Relaxed structures: I4/mmm WSi2(001) on C2/m NbTe2(20-1)

7 cells of WSi2(001) on 2 of NbTe2(20-1), with [210] along [010]; the film is strained by +3.3% and −3.5% in the plane and +0.4% along its normal. The learned potential PET-MAD placed the film on the substrate, for up to three pairs of terminations. DFT then relaxed up to 6 Å on each side of the interface, with the rest of the substrate held and the rest of the film rigid, and the same atoms of each slab alone.

The interface (12 Nb, 42 Si, 24 Te and 21 W atoms), relaxed in r2SCAN+rVV10:
99
Lattice="-7.3566 0 0 1.8391 -9.7356 0 0 0 38.4" pbc="T T F"
Te -5.518 -1.142 7.517
Te -1.84 -1.142 7.517
Te -3.683 -4.24 7.555
Te -0.005 -4.24 7.555
Te -5.521 -7.592 8.042
Te -1.843 -7.592 8.042
Nb -3.676 -0.468 9.434
Nb 0.002 -0.468 9.434
Nb -5.524 -3.236 9.481
Nb -1.845 -3.236 9.481
Nb -3.682 -6.013 9.553
Nb -0.003 -6.013 9.553
Te -3.682 -8.621 10.908
Te -0.004 -8.621 10.908
Te -3.682 -2.27 11.4
Te -0.003 -2.27 11.4
Te -5.52 -5.327 11.457
Te -1.842 -5.327 11.457
Te -5.508 -7.781 14.171
Te -1.84 -7.776 14.175
Te -5.506 -1.101 14.239
Te -1.842 -1.148 14.166
Te -3.697 -4.502 14.737
Te -0.002 -4.539 14.715
Nb -3.669 -7.071 16.1
Nb 0.021 -7.124 16.084
Nb -0.055 -0.157 16.08
Nb -3.58 -0.108 16.135
Nb -5.586 -2.93 16.161
Nb -1.782 -2.915 16.188
Te -1.88 -5.463 17.668
Te -5.538 -5.652 17.767
Te -3.679 -8.952 17.99
Te -3.694 -2.249 18.004
Te -0.008 -8.88 18.094
Te -0.008 -2.225 18.115
Si -5.353 -6.418 20.425
Si -2.308 -5.127 20.414
Si -0.884 -7.882 20.504
Si 0.477 -3.694 20.511
Si -1.108 -0.93 20.513
Si -3.702 -9.229 20.577
Si -3.915 -2.296 20.583
W -0.164 -5.804 21.745
W 1.45 -8.578 21.77
W -3.11 -7.121 21.805
W -4.582 -4.402 21.79
W -1.753 -3.011 21.794
W -6.163 -1.631 21.831
W -3.367 -0.18 21.82
Si -3.727 -9.245 23.096
Si -0.849 -7.847 23.062
Si -5.296 -6.478 23.056
Si -2.399 -5.077 23.064
Si 0.522 -3.714 23.055
Si -3.961 -2.308 23.097
Si -1.066 -0.919 23.052
Si 1.399 -8.558 24.372
Si -3.06 -7.166 24.381
Si -0.166 -5.78 24.378
Si -4.629 -4.394 24.378
Si -1.731 -3.002 24.377
Si -6.21 -1.609 24.378
Si -3.316 -0.217 24.385
W -3.713 -9.258 25.675
W -0.823 -7.867 25.675
W -5.29 -6.476 25.675
W -2.4 -5.085 25.675
W 0.49 -3.694 25.675
W -3.976 -2.304 25.675
W -1.086 -0.913 25.675
Si 1.409 -8.563 26.973
Si -3.057 -7.172 26.973
Si -0.167 -5.782 26.973
Si -4.634 -4.391 26.973
Si -1.744 -3 26.973
Si -6.21 -1.609 26.973
Si -3.32 -0.219 26.973
Si -3.711 -9.258 28.278
Si -0.821 -7.867 28.278
Si -5.288 -6.476 28.278
Si -2.398 -5.085 28.278
Si 0.492 -3.695 28.278
Si -3.974 -2.304 28.278
Si -1.084 -0.913 28.278
W 1.411 -8.562 29.528
W -3.056 -7.171 29.528
W -0.166 -5.78 29.528
W -4.632 -4.389 29.528
W -1.742 -2.999 29.528
W -6.208 -1.608 29.528
W -3.318 -0.217 29.528
Si -3.71 -9.258 30.82
Si -0.82 -7.868 30.82
Si -5.286 -6.477 30.82
Si -2.396 -5.086 30.82
Si 0.494 -3.695 30.82
Si -3.972 -2.304 30.82
Si -1.082 -0.914 30.82

The slab of C2/m NbTe2(20-1) alone (12 Nb and 24 Te atoms), relaxed in r2SCAN+rVV10:
36
Lattice="-7.3566 0 0 1.8391 -9.7356 0 0 0 24" pbc="T T F"
Te -3.683 -4.24 6.716
Te -0.005 -4.24 6.716
Te -5.518 -1.142 6.679
Te -1.84 -1.142 6.679
Te -5.521 -7.592 7.204
Te -1.843 -7.592 7.204
Nb -5.524 -3.236 8.643
Nb -1.845 -3.236 8.643
Nb -3.676 -0.468 8.596
Nb 0.002 -0.468 8.596
Nb -3.682 -6.013 8.715
Nb -0.003 -6.013 8.715
Te -3.682 -8.621 10.07
Te -0.004 -8.621 10.07
Te -5.52 -5.327 10.619
Te -1.842 -5.327 10.619
Te -3.682 -2.27 10.561
Te -0.003 -2.27 10.561
Te -5.506 -7.815 13.313
Te -1.828 -7.814 13.313
Te -5.513 -1.154 13.389
Te -1.834 -1.158 13.386
Te -3.676 -4.486 13.852
Te 0.006 -4.487 13.852
Nb -3.666 -7.063 15.215
Nb 0.013 -7.063 15.213
Nb -3.669 -0.14 15.29
Nb 0.003 -0.142 15.291
Nb -5.517 -2.953 15.37
Nb -1.841 -2.954 15.37
Te -5.505 -5.532 16.775
Te -1.828 -5.534 16.773
Te -3.667 -8.852 17.221
Te 0.012 -8.847 17.225
Te -3.678 -2.204 17.295
Te -0.001 -2.204 17.296

The strained slab of I4/mmm WSi2(001) alone (42 Si and 21 W atoms), relaxed in r2SCAN+rVV10:
63
Lattice="-7.3566 0 0 1.8391 -9.7356 0 0 0 24" pbc="T T F"
Si -3.511 -8.969 6.886
Si -0.621 -7.578 6.886
Si -5.088 -6.187 6.886
Si -2.198 -4.796 6.886
Si -6.664 -3.405 6.886
Si -3.774 -2.015 6.886
Si -0.884 -0.624 6.886
W -1.278 -9.664 8.119
W -5.745 -8.273 8.119
W -2.855 -6.882 8.119
W 0.035 -5.492 8.119
W -4.431 -4.101 8.119
W -1.541 -2.71 8.119
W -6.008 -1.319 8.119
Si -3.512 -8.969 9.401
Si -0.622 -7.578 9.401
Si -5.088 -6.187 9.401
Si -2.198 -4.796 9.401
Si -6.664 -3.405 9.401
Si -3.774 -2.014 9.401
Si -0.884 -0.624 9.401
Si -1.28 -9.662 10.703
Si -5.746 -8.271 10.703
Si -2.856 -6.88 10.703
Si 0.034 -5.49 10.703
Si -4.432 -4.099 10.703
Si -1.542 -2.708 10.703
Si -6.009 -1.317 10.703
W -3.513 -8.966 11.999
W -0.623 -7.576 11.999
W -5.089 -6.185 11.999
W -2.199 -4.794 11.999
W -6.666 -3.403 11.999
W -3.776 -2.013 11.999
W -0.885 -0.622 11.999
Si -1.28 -9.663 13.297
Si -5.747 -8.272 13.297
Si -2.857 -6.881 13.297
Si 0.033 -5.491 13.297
Si -4.433 -4.1 13.297
Si -1.543 -2.709 13.297
Si -6.01 -1.318 13.297
Si -3.511 -8.967 14.603
Si -0.621 -7.576 14.603
Si -5.087 -6.185 14.603
Si -2.197 -4.794 14.603
Si -6.664 -3.404 14.603
Si -3.774 -2.013 14.603
Si -0.884 -0.622 14.603
W -1.279 -9.662 15.852
W -5.745 -8.271 15.852
W -2.855 -6.88 15.852
W 0.035 -5.489 15.852
W -4.431 -4.098 15.852
W -1.541 -2.708 15.852
W -6.008 -1.317 15.852
Si -3.509 -8.967 17.144
Si -0.619 -7.577 17.144
Si -5.085 -6.186 17.144
Si -2.195 -4.795 17.144
Si -6.662 -3.404 17.144
Si -3.772 -2.013 17.144
Si -0.882 -0.623 17.144
